Relaxed point defects in GaTaO4 (P2/c)

Each is one defect in a periodic cell, named by the atoms that it adds and removes. Nearby atoms may have rearranged, and its site needn't be the most stable one. Unless it was free, the lattice is the bulk crystal's, which may come from another functional.

Ta in place of one O atom (Ga16O63Ta17, charge -3), loosely relaxed in r2SCAN:
96
Lattice="9.1889 -5.5746 0.0667 -9.1889 -5.5746 -0.0667 -0.0198 -5.5746 -9.9319" pbc="T T T"
O -1.294 -14.589 -9.558
O -5.71 -11.777 -9.559
O 3.646 -11.724 -9.558
O 3.367 -8.996 -9.55
O -5.882 -8.929 -9.56
O -1.085 -6.262 -9.566
O -1.338 -11.749 -9.493
O -1.287 -9.06 -9.474
Ta -0.019 -15.854 -8.692
Ta 0.107 -13.142 -8.725
Ga -2.6 -12.987 -8.682
Ta -4.703 -10.097 -8.692
Ta 4.65 -10.137 -8.743
Ga -2.249 -7.565 -8.713
Ga 2.247 -7.527 -8.69
Ta 0.056 -10.393 -8.575
Ga 2.501 -12.736 -8.489
O 1.322 -9.091 -7.872
O 5.694 -11.781 -7.837
O -3.654 -11.725 -7.823
O -3.425 -8.979 -7.841
O 5.806 -8.982 -7.78
O 1.021 -6.302 -7.833
O 1.211 -14.745 -7.731
O -1.313 -13.274 -7.124
O 3.572 -10.557 -7.102
O 3.361 -7.724 -7.05
O -5.71 -10.511 -7.043
O -5.711 -7.759 -7.015
O -1.274 -7.722 -7.028
O -1.101 -4.968 -7.046
O -1.144 -10.442 -6.945
Ta 0.038 -11.95 -6.223
Ga -6.936 -9.221 -6.212
Ga -2.349 -9.233 -6.194
Ga 2.36 -9.233 -6.244
Ga 6.948 -9.205 -6.159
Ta -0.026 -6.573 -6.186
Ta -4.505 -6.513 -6.242
Ta 4.536 -6.558 -6.102
O 1.303 -13.23 -5.393
O -3.596 -10.504 -5.371
O 1.21 -10.444 -5.387
O 1.252 -7.717 -5.387
O 1.024 -4.947 -5.351
O 5.675 -10.469 -5.319
O -3.34 -7.709 -5.339
O 5.824 -7.718 -5.32
O -5.845 -8.982 -4.591
O -1.255 -8.963 -4.564
O 3.408 -8.948 -4.582
O -5.607 -6.172 -4.622
O -1.081 -6.204 -4.564
O -1.233 -3.428 -4.582
O -1.149 -11.806 -4.491
O 3.495 -6.196 -4.498
Ta -0.034 -10.246 -3.868
Ga -6.898 -7.43 -3.824
Ta -4.616 -10.127 -3.731
Ta 4.595 -10.12 -3.686
Ga -2.274 -7.451 -3.697
Ga 2.213 -7.51 -3.692
Ga 6.91 -7.513 -3.66
Ta 0.008 -4.603 -3.693
O 1.061 -11.8 -2.909
O 1.253 -9.052 -2.949
O -3.359 -8.987 -2.897
O -3.562 -6.188 -2.892
O 1.052 -6.202 -2.926
O 5.657 -6.195 -2.865
O 1.241 -3.394 -2.911
O 5.829 -8.978 -2.802
O -5.849 -7.709 -2.159
O -1.01 -10.517 -2.079
O -1.297 -7.688 -2.069
O 3.37 -7.737 -2.1
O -5.671 -4.919 -2.135
O -1.132 -4.905 -2.124
O -1.248 -2.176 -2.07
O 3.543 -4.941 -2.042
Ga 2.234 -9.257 -1.262
Ga -2.221 -9.245 -1.303
Ta 4.634 -6.613 -1.274
Ta -4.639 -6.533 -1.269
Ga 2.264 -3.656 -1.252
Ta -0.003 -0.98 -1.281
Ta -0.032 -6.463 -1.201
Ga -2.261 -3.703 -1.161
O 1.205 -7.834 -0.581
O 1.027 -4.861 -0.501
O 1.079 -10.562 -0.387
O -3.442 -7.75 -0.42
O 5.832 -7.741 -0.353
O -3.617 -4.93 -0.4
O 5.715 -4.933 -0.415
O 1.258 -2.133 -0.415

Ta in place of one O atom (Ga16O63Ta17, charge +2, atomic moments summing to 0.8 μB), loosely relaxed in r2SCAN:
96
Lattice="9.1889 -5.5746 0.0667 -9.1889 -5.5746 -0.0667 -0.0198 -5.5746 -9.9319" pbc="T T T"
O -5.669 -11.798 -9.566
O -5.875 -9.037 -9.644
O -1.325 -9.02 -9.591
O -1.097 -6.299 -9.584
O -1.224 -14.576 -9.468
O -1.076 -11.832 -9.535
O 3.612 -11.704 -9.515
O 3.352 -8.993 -9.529
Ta -0.035 -15.987 -8.702
Ga -2.541 -12.983 -8.721
Ta -4.681 -10.087 -8.737
Ta -0.09 -10.112 -8.696
Ta 4.679 -10.109 -8.749
Ga -2.367 -7.5 -8.712
Ga 2.304 -7.505 -8.685
Ta 0.244 -13.196 -8.581
Ga 2.476 -12.123 -8.067
O -3.584 -11.728 -7.858
O -3.389 -8.967 -7.854
O 5.662 -11.737 -7.811
O 1.25 -9.09 -7.848
O 5.823 -8.957 -7.772
O 1.019 -6.328 -7.822
O 1.18 -14.763 -7.743
O -1.215 -13.259 -7.131
O 3.437 -10.621 -7.13
O -5.677 -10.525 -7.086
O -1.257 -7.764 -7.082
O -1.059 -10.493 -7.038
O -5.733 -7.75 -6.988
O 3.348 -7.762 -7.044
O -1.109 -5 -7.046
Ga -6.859 -9.25 -6.248
Ga -2.328 -9.282 -6.22
Ga 6.888 -9.253 -6.175
Ga 2.319 -9.236 -6.212
Ta -4.466 -6.574 -6.19
Ta -0.053 -6.626 -6.162
Ta 4.559 -6.558 -6.167
Ta 0.03 -12.007 -6.076
O -3.565 -10.515 -5.382
O 1.077 -10.503 -5.365
O 1.236 -7.756 -5.353
O 5.836 -7.719 -5.358
O 1.032 -4.952 -5.378
O 1.25 -13.302 -5.34
O 5.632 -10.492 -5.342
O -3.304 -7.758 -5.341
O -5.848 -9.002 -4.587
O -1.223 -8.984 -4.584
O 3.351 -8.995 -4.579
O -5.625 -6.2 -4.627
O -1.26 -3.36 -4.639
O -1.13 -11.768 -4.55
O -1.067 -6.185 -4.544
O 3.532 -6.203 -4.538
Ga -6.859 -7.459 -3.79
Ta 0.003 -4.483 -3.822
Ta 4.562 -10.158 -3.683
Ta -4.588 -10.143 -3.737
Ta -0.016 -10.114 -3.673
Ga -2.309 -7.454 -3.707
Ga 2.324 -7.483 -3.743
Ga 6.828 -7.455 -3.687
O 1.092 -6.175 -2.958
O 1.042 -11.784 -2.914
O -3.339 -8.99 -2.896
O 1.246 -8.976 -2.868
O 5.807 -8.978 -2.857
O -3.554 -6.191 -2.907
O 1.222 -3.405 -2.858
O 5.619 -6.207 -2.835
O -1.041 -10.515 -2.077
O -5.853 -7.728 -2.134
O -1.253 -7.725 -2.105
O 3.311 -7.744 -2.073
O -5.674 -4.954 -2.138
O -1.074 -4.909 -2.143
O -1.273 -2.174 -2.131
O 3.539 -4.947 -2.039
Ta -0.002 -6.442 -1.452
Ga -2.257 -9.23 -1.266
Ta -4.626 -6.551 -1.275
Ga -2.368 -3.685 -1.285
Ta 0.013 -1.067 -1.305
Ga 2.276 -9.256 -1.197
Ta 4.558 -6.604 -1.231
Ga 2.299 -3.694 -1.23
O 1.085 -7.704 -0.485
O 1.041 -10.561 -0.413
O -3.374 -7.769 -0.435
O 5.802 -7.745 -0.36
O -3.553 -4.967 -0.424
O 1.026 -4.951 -0.385
O 5.72 -4.933 -0.381
O 1.229 -2.192 -0.379

Ta in place of one O atom (Ga16O63Ta17, charge +4, atomic moments summing to 0.8 μB), loosely relaxed in r2SCAN:
96
Lattice="9.1889 -5.5746 0.0667 -9.1889 -5.5746 -0.0667 -0.0198 -5.5746 -9.9319" pbc="T T T"
O -5.653 -11.799 -9.561
O -5.886 -9.038 -9.638
O -1.336 -8.992 -9.598
O -1.116 -6.333 -9.609
O -1.16 -14.606 -9.455
O -0.992 -11.858 -9.497
O 3.576 -11.674 -9.478
O 3.368 -8.979 -9.531
Ta 0.31 -13.354 -8.754
Ga -2.524 -12.934 -8.703
Ta -4.684 -10.086 -8.741
Ta -0.097 -10.05 -8.737
Ta 4.693 -10.08 -8.725
Ga -2.412 -7.495 -8.709
Ga 2.336 -7.517 -8.684
Ta -0.029 -4.987 -8.701
Ga 2.422 -12.01 -8.009
O 1.166 -14.786 -7.774
O -3.57 -11.705 -7.841
O 5.65 -11.726 -7.803
O 1.251 -9.096 -7.845
O -3.394 -8.961 -7.84
O 5.893 -8.938 -7.772
O 1.032 -6.371 -7.793
O -1.063 -13.205 -7.211
O -1.012 -10.565 -7.076
O 3.427 -10.598 -7.109
O -5.679 -10.526 -7.091
O -1.245 -7.796 -7.097
O 3.36 -7.776 -7.037
O -5.799 -7.719 -7.023
O -1.106 -5.025 -7.044
Ga -6.855 -9.252 -6.267
Ga -2.323 -9.299 -6.23
Ga 6.867 -9.313 -6.158
Ga 2.301 -9.239 -6.189
Ta -4.479 -6.606 -6.196
Ta 4.557 -6.559 -6.169
Ta -0.075 -6.663 -6.12
Ta -0.113 -12.044 -5.931
O 1.218 -13.29 -5.379
O -3.552 -10.516 -5.375
O 1.014 -10.539 -5.362
O 5.863 -7.716 -5.379
O 1.029 -4.95 -5.393
O 5.62 -10.524 -5.344
O -3.309 -7.771 -5.345
O 1.235 -7.771 -5.324
O -5.859 -8.997 -4.603
O -1.211 -8.964 -4.601
O 3.342 -9.003 -4.568
O 7.951 -8.875 -4.62
O -5.637 -6.208 -4.637
O -1.186 -11.726 -4.469
O -1.076 -6.168 -4.529
O 3.542 -6.197 -4.537
Ta 0.013 -4.446 -3.861
Ga -6.848 -7.46 -3.8
Ta 4.547 -10.184 -3.691
Ta -4.591 -10.137 -3.739
Ga -2.327 -7.463 -3.705
Ga 2.353 -7.468 -3.729
Ga 6.747 -7.476 -3.656
Ta 0.001 -10.041 -3.631
O 1.101 -6.146 -2.967
O 1.035 -11.769 -2.944
O -3.333 -8.991 -2.888
O 5.795 -8.996 -2.874
O -3.55 -6.202 -2.904
O 1.205 -3.373 -2.866
O 1.276 -8.95 -2.838
O 5.595 -6.199 -2.813
O -1.087 -4.88 -2.158
O -1.023 -10.503 -2.059
O -5.85 -7.727 -2.137
O -1.228 -7.727 -2.099
O 3.324 -7.741 -2.06
O -5.665 -4.982 -2.135
O -1.295 -2.177 -2.144
O 3.53 -4.934 -2.038
Ta -0.037 -6.371 -1.503
Ta 0.023 -1.089 -1.351
Ga -2.266 -9.235 -1.263
Ta -4.61 -6.571 -1.268
Ga -2.412 -3.664 -1.293
Ga 2.325 -9.298 -1.206
Ta 4.524 -6.577 -1.198
Ga 2.31 -3.676 -1.234
O 1.129 -7.671 -0.526
O 1.055 -10.586 -0.407
O -3.327 -7.764 -0.416
O 5.776 -7.744 -0.357
O -3.541 -4.971 -0.419
O 1.016 -4.934 -0.388
O 5.717 -4.924 -0.356
O 1.218 -2.197 -0.371

Ta in place of one O atom (Ga16O63Ta17, charge +6, atomic moments summing to 0.5 μB), loosely relaxed in r2SCAN:
96
Lattice="9.1889 -5.5746 0.0667 -9.1889 -5.5746 -0.0667 -0.0198 -5.5746 -9.9319" pbc="T T T"
O -5.639 -11.789 -9.552
O 3.573 -11.648 -9.574
O -5.897 -8.974 -9.587
O -1.341 -8.967 -9.596
O 3.383 -8.971 -9.552
O -1.121 -6.35 -9.631
O -1.144 -14.698 -9.502
O -1.003 -11.861 -9.446
Ta -0.007 -13.449 -8.735
Ga 2.714 -12.955 -8.698
Ga -2.712 -12.895 -8.701
Ta -4.643 -10.14 -8.704
Ta 4.62 -10.118 -8.666
Ta -0.071 -9.97 -8.733
Ga -2.432 -7.502 -8.703
Ga 2.382 -7.543 -8.683
Ta 0.011 -5.177 -8.674
O 1.134 -14.686 -7.869
O 5.62 -11.766 -7.815
O -3.586 -11.644 -7.78
O 1.281 -9.059 -7.826
O -3.397 -8.979 -7.839
O 5.902 -8.944 -7.812
O 1.094 -6.393 -7.733
O -1.132 -13.175 -7.152
O -5.72 -10.52 -7.092
O -0.96 -10.55 -7.084
O 3.524 -10.539 -7.062
O -5.856 -7.755 -7.071
O -1.233 -7.779 -7.104
O -1.077 -5.01 -7.071
O 3.39 -7.764 -7.032
Ga -6.902 -9.268 -6.244
Ga -2.342 -9.252 -6.21
Ga 2.346 -9.26 -6.184
Ga 6.844 -9.321 -6.17
Ta -4.577 -6.56 -6.217
Ta 4.519 -6.551 -6.101
Ta -0.079 -6.699 -6.037
Ta -0.099 -11.988 -5.893
O 1.194 -13.292 -5.396
O -3.565 -10.489 -5.383
O -3.35 -7.719 -5.366
O 5.845 -7.719 -5.381
O 0.998 -4.951 -5.391
O 1.025 -10.51 -5.326
O 5.63 -10.533 -5.33
O 1.253 -7.779 -5.285
O -5.88 -8.953 -4.626
O -1.207 -8.914 -4.609
O 7.932 -8.887 -4.62
O -5.665 -6.177 -4.625
O -1.181 -11.697 -4.455
O 3.355 -8.974 -4.539
O -1.083 -6.154 -4.498
O 3.522 -6.158 -4.504
Ta -4.605 -10.067 -3.764
Ga -6.865 -7.437 -3.809
Ta -0.001 -4.423 -3.837
Ta 4.572 -10.163 -3.696
Ga 2.376 -7.464 -3.683
Ga 6.768 -7.483 -3.684
Ga -2.35 -7.435 -3.707
Ta -0.001 -9.985 -3.61
O 1.05 -11.728 -2.95
O 5.8 -8.973 -2.857
O -3.332 -8.95 -2.9
O -3.546 -6.176 -2.891
O 5.645 -6.153 -2.88
O 1.12 -6.126 -2.949
O 1.192 -3.34 -2.852
O 1.263 -8.902 -2.772
O -5.858 -7.721 -2.152
O -1.285 -2.187 -2.158
O -1.01 -10.506 -2.054
O -1.197 -7.73 -2.068
O -5.647 -4.966 -2.115
O -1.063 -4.897 -2.125
O 3.55 -4.909 -2.069
O 3.341 -7.72 -2.013
Ta 0.004 -6.373 -1.49
Ta 0.041 -1.105 -1.4
Ga -2.314 -9.265 -1.286
Ta -4.629 -6.569 -1.297
Ta 4.636 -6.529 -1.284
Ga -2.408 -3.668 -1.285
Ga 2.34 -9.314 -1.215
Ga 2.32 -3.681 -1.235
O 1.078 -10.575 -0.368
O -3.317 -7.742 -0.446
O 5.772 -7.744 -0.355
O -3.542 -4.963 -0.388
O 1.019 -4.938 -0.352
O 5.707 -4.931 -0.352
O 1.213 -2.189 -0.354
O 1.191 -7.613 -0.33

Ta in place of one O atom (Ga16O63Ta17, charge -2, atomic moments summing to 0.8 μB), loosely relaxed in r2SCAN:
96
Lattice="9.1889 -5.5746 0.0667 -9.1889 -5.5746 -0.0667 -0.0198 -5.5746 -9.9319" pbc="T T T"
O -1.28 -14.596 -9.555
O -5.71 -11.778 -9.555
O 3.642 -11.728 -9.563
O -1.083 -6.272 -9.566
O -1.351 -11.756 -9.507
O -1.29 -9.063 -9.51
O 3.365 -8.999 -9.54
O -5.875 -8.928 -9.549
Ta -0.022 -15.868 -8.69
Ta 0.108 -13.126 -8.729
Ga -2.606 -12.995 -8.683
Ta -4.689 -10.105 -8.689
Ta 4.635 -10.15 -8.725
Ga -2.264 -7.563 -8.714
Ga 2.261 -7.536 -8.672
Ta 0.024 -10.358 -8.633
Ga 2.518 -12.765 -8.494
O 1.304 -9.11 -7.861
O 5.681 -11.787 -7.829
O -3.655 -11.732 -7.824
O -3.407 -8.991 -7.844
O 5.807 -8.987 -7.778
O 1.018 -6.311 -7.832
O 1.209 -14.751 -7.748
O -1.309 -13.268 -7.118
O 3.549 -10.565 -7.086
O -5.707 -10.521 -7.046
O -1.118 -10.446 -6.968
O -5.708 -7.775 -7.01
O -1.271 -7.731 -7.036
O 3.351 -7.741 -7.034
O -1.103 -4.975 -7.047
Ta 0.057 -11.989 -6.252
Ga 2.323 -9.259 -6.222
Ga -6.93 -9.237 -6.218
Ga -2.33 -9.245 -6.193
Ga 6.941 -9.216 -6.158
Ta -0.029 -6.583 -6.181
Ta -4.511 -6.525 -6.228
Ta 4.532 -6.569 -6.108
O 1.296 -13.248 -5.396
O -3.588 -10.506 -5.379
O 1.125 -10.484 -5.353
O 1.24 -7.737 -5.371
O 1.025 -4.954 -5.357
O 5.667 -10.471 -5.317
O -3.335 -7.717 -5.337
O 5.831 -7.714 -5.32
O -5.848 -8.98 -4.592
O -1.25 -8.96 -4.553
O 3.378 -8.962 -4.579
O -5.618 -6.173 -4.617
O -1.084 -6.198 -4.565
O -1.225 -3.409 -4.592
O -1.104 -11.757 -4.542
O 3.504 -6.19 -4.502
Ta -0.034 -10.177 -3.759
Ga -6.902 -7.428 -3.82
Ta -4.604 -10.116 -3.743
Ta 4.594 -10.112 -3.684
Ga 2.238 -7.477 -3.694
Ga 6.935 -7.471 -3.691
Ga -2.285 -7.435 -3.693
Ta 0.009 -4.591 -3.701
O 1.056 -11.788 -2.892
O -3.359 -8.974 -2.896
O 1.26 -9.034 -2.93
O -3.568 -6.177 -2.89
O 1.056 -6.194 -2.928
O 5.674 -6.184 -2.871
O 1.24 -3.385 -2.909
O 5.831 -8.965 -2.82
O -5.853 -7.705 -2.156
O -1.026 -10.515 -2.081
O -1.287 -7.699 -2.074
O 3.381 -7.734 -2.103
O -5.674 -4.914 -2.131
O -1.128 -4.903 -2.132
O 3.555 -4.94 -2.051
O -1.246 -2.16 -2.095
Ga -2.248 -9.228 -1.286
Ta 4.646 -6.599 -1.28
Ta -4.644 -6.53 -1.266
Ga 2.289 -3.661 -1.26
Ta 0.016 -1.015 -1.263
Ga 2.271 -9.248 -1.224
Ta -0.034 -6.46 -1.21
Ga -2.286 -3.698 -1.199
O 1.219 -7.82 -0.582
O 1.027 -4.84 -0.505
O 1.069 -10.559 -0.398
O -3.441 -7.75 -0.424
O 5.836 -7.738 -0.357
O -3.619 -4.927 -0.403
O 5.711 -4.929 -0.402
O 1.263 -2.149 -0.397

Ta in place of one Ga atom (Ga15O64Ta17, charge +2), loosely relaxed in r2SCAN:
96
Lattice="9.1889 -5.5746 0.0667 -9.1889 -5.5746 -0.0667 -0.0198 -5.5746 -9.9319" pbc="T T T"
O -5.661 -11.788 -9.583
O -5.869 -9.003 -9.579
O -1.283 -8.962 -9.569
O -1.253 -14.564 -9.541
O -1.056 -11.766 -9.527
O 3.522 -11.784 -9.518
O 3.336 -8.999 -9.521
O -1.072 -6.197 -9.548
Ta -0.047 -15.769 -8.7
Ga -2.298 -13.02 -8.706
Ta 2.28 -12.987 -8.673
Ta -4.583 -10.195 -8.717
Ta -0.06 -10.086 -8.707
Ga 2.279 -7.459 -8.676
Ga -2.331 -7.444 -8.714
Ta 4.62 -10.085 -8.646
O -3.556 -11.772 -7.87
O -3.375 -8.989 -7.878
O 1.24 -14.58 -7.836
O 1.036 -11.784 -7.835
O 5.616 -11.766 -7.824
O 1.223 -8.999 -7.832
O 5.842 -8.962 -7.783
O 1.031 -6.214 -7.834
O -1.238 -13.294 -7.069
O -5.666 -10.521 -7.093
O -1.064 -10.525 -7.065
O 3.525 -10.525 -7.052
O -5.83 -7.736 -7.116
O -1.267 -7.741 -7.082
O -1.066 -4.945 -7.051
O 3.342 -7.742 -7.036
Ga -6.919 -9.32 -6.224
Ga -2.313 -9.268 -6.233
Ga 2.285 -9.269 -6.192
Ga 6.9 -9.258 -6.151
Ta -0.016 -6.604 -6.205
Ta 4.573 -6.587 -6.162
Ta -4.554 -6.531 -6.209
Ta -0.066 -12.135 -6.13
O 1.237 -13.311 -5.378
O -3.558 -10.516 -5.397
O 1.026 -10.524 -5.359
O -3.359 -7.737 -5.388
O 1.034 -4.967 -5.351
O 5.641 -10.526 -5.335
O 1.233 -7.745 -5.342
O 5.833 -7.741 -5.321
O -5.85 -8.974 -4.629
O -1.254 -8.989 -4.59
O -5.66 -6.2 -4.626
O -1.06 -6.209 -4.571
O -1.243 -3.41 -4.585
O -1.082 -11.778 -4.549
O 3.346 -8.993 -4.547
O 3.538 -6.2 -4.534
Ta -4.607 -10.117 -3.777
Ga -6.904 -7.454 -3.785
Ta 4.576 -10.152 -3.684
Ta -0.004 -10.119 -3.709
Ga -2.305 -7.462 -3.742
Ga 2.295 -7.454 -3.704
Ga 6.885 -7.49 -3.677
Ta -0.001 -4.576 -3.732
O 1.042 -11.775 -2.887
O -3.356 -8.989 -2.898
O 1.241 -8.974 -2.859
O -3.55 -6.208 -2.915
O 1.05 -6.201 -2.86
O 5.663 -6.204 -2.872
O 1.235 -3.42 -2.874
O 5.822 -8.986 -2.837
O -1.052 -10.516 -2.09
O -5.845 -7.743 -2.144
O -1.251 -7.737 -2.096
O -5.646 -4.963 -2.132
O -1.062 -4.953 -2.084
O 3.553 -4.949 -2.06
O -1.254 -2.166 -2.099
O 3.342 -7.735 -2.043
Ga -2.297 -9.268 -1.254
Ga 2.302 -9.315 -1.259
Ta -4.594 -6.604 -1.281
Ta 4.647 -6.559 -1.292
Ta -0.053 -6.535 -1.275
Ga -2.322 -3.684 -1.269
Ta 0.006 -1.012 -1.26
Ga 2.294 -3.693 -1.229
O 1.056 -10.522 -0.392
O -3.346 -7.743 -0.404
O 1.222 -7.74 -0.371
O 5.816 -7.721 -0.351
O 1.054 -4.952 -0.369
O 5.643 -4.951 -0.354
O -3.545 -4.945 -0.435
O 1.235 -2.168 -0.383

Ta in place of one Ga atom (Ga15O64Ta17, charge +1, atomic moments summing to 0.8 μB), loosely relaxed in r2SCAN:
96
Lattice="9.1889 -5.5746 0.0667 -9.1889 -5.5746 -0.0667 -0.0198 -5.5746 -9.9319" pbc="T T T"
O -5.662 -11.787 -9.583
O -5.872 -9.023 -9.596
O -1.289 -8.964 -9.572
O -1.257 -14.565 -9.549
O -1.07 -11.763 -9.53
O 3.544 -11.749 -9.486
O 3.335 -8.989 -9.52
O -1.078 -6.2 -9.545
Ta -0.049 -15.761 -8.698
Ga -2.294 -13.021 -8.707
Ta 2.281 -13.017 -8.676
Ta -4.582 -10.186 -8.719
Ta -0.059 -10.089 -8.697
Ta 4.618 -10.089 -8.653
Ga 2.28 -7.456 -8.676
Ga -2.336 -7.447 -8.712
O -3.551 -11.775 -7.873
O 1.014 -11.748 -7.867
O -3.372 -8.991 -7.87
O 1.242 -14.596 -7.823
O 5.631 -11.761 -7.823
O 1.225 -8.988 -7.833
O 5.847 -8.964 -7.78
O 1.033 -6.212 -7.836
O -1.232 -13.303 -7.073
O -5.659 -10.524 -7.09
O -1.071 -10.517 -7.061
O -5.803 -7.759 -7.097
O -1.262 -7.74 -7.081
O 3.533 -10.519 -7.043
O 3.346 -7.738 -7.038
O -1.065 -4.949 -7.047
Ta -0.036 -12.141 -6.161
Ga -6.904 -9.313 -6.218
Ga -2.317 -9.264 -6.227
Ga 2.291 -9.265 -6.196
Ta -0.016 -6.596 -6.207
Ta 4.579 -6.581 -6.166
Ta -4.565 -6.541 -6.221
Ga 6.902 -9.254 -6.15
O 1.251 -13.307 -5.372
O -3.554 -10.519 -5.389
O 1.04 -10.52 -5.364
O -3.355 -7.735 -5.382
O 1.235 -7.741 -5.351
O 5.65 -10.518 -5.328
O 5.836 -7.734 -5.322
O 1.039 -4.963 -5.348
O -1.071 -11.782 -4.563
O -5.846 -8.985 -4.61
O -1.252 -8.989 -4.589
O 3.347 -8.991 -4.551
O -5.658 -6.202 -4.616
O -1.06 -6.208 -4.573
O -1.24 -3.407 -4.581
O 3.536 -6.204 -4.537
Ta -4.602 -10.136 -3.761
Ga -6.899 -7.457 -3.777
Ta 4.583 -10.153 -3.692
Ta -0.01 -10.137 -3.724
Ga -2.305 -7.461 -3.743
Ga 2.289 -7.457 -3.71
Ga 6.884 -7.477 -3.676
Ta -0.005 -4.579 -3.726
O 1.043 -11.78 -2.883
O -3.358 -8.99 -2.898
O 1.237 -8.986 -2.878
O -3.549 -6.208 -2.913
O 1.049 -6.202 -2.87
O 5.65 -6.207 -2.856
O 1.234 -3.418 -2.871
O 5.82 -8.982 -2.839
O -1.057 -10.52 -2.095
O -5.845 -7.742 -2.135
O -1.256 -7.733 -2.103
O -5.65 -4.963 -2.138
O -1.07 -4.945 -2.091
O 3.54 -4.947 -2.054
O -1.259 -2.16 -2.096
O 3.328 -7.732 -2.048
Ga -2.294 -9.265 -1.26
Ga 2.293 -9.314 -1.269
Ta -4.593 -6.597 -1.281
Ta 4.615 -6.568 -1.26
Ta -0.043 -6.543 -1.265
Ga -2.323 -3.681 -1.27
Ta 0 -1.006 -1.255
Ga 2.288 -3.691 -1.224
O 1.049 -10.525 -0.395
O 1.193 -7.764 -0.39
O -3.35 -7.742 -0.404
O -3.545 -4.951 -0.438
O 1.046 -4.944 -0.377
O 5.649 -4.944 -0.359
O 1.232 -2.165 -0.382
O 5.809 -7.73 -0.346
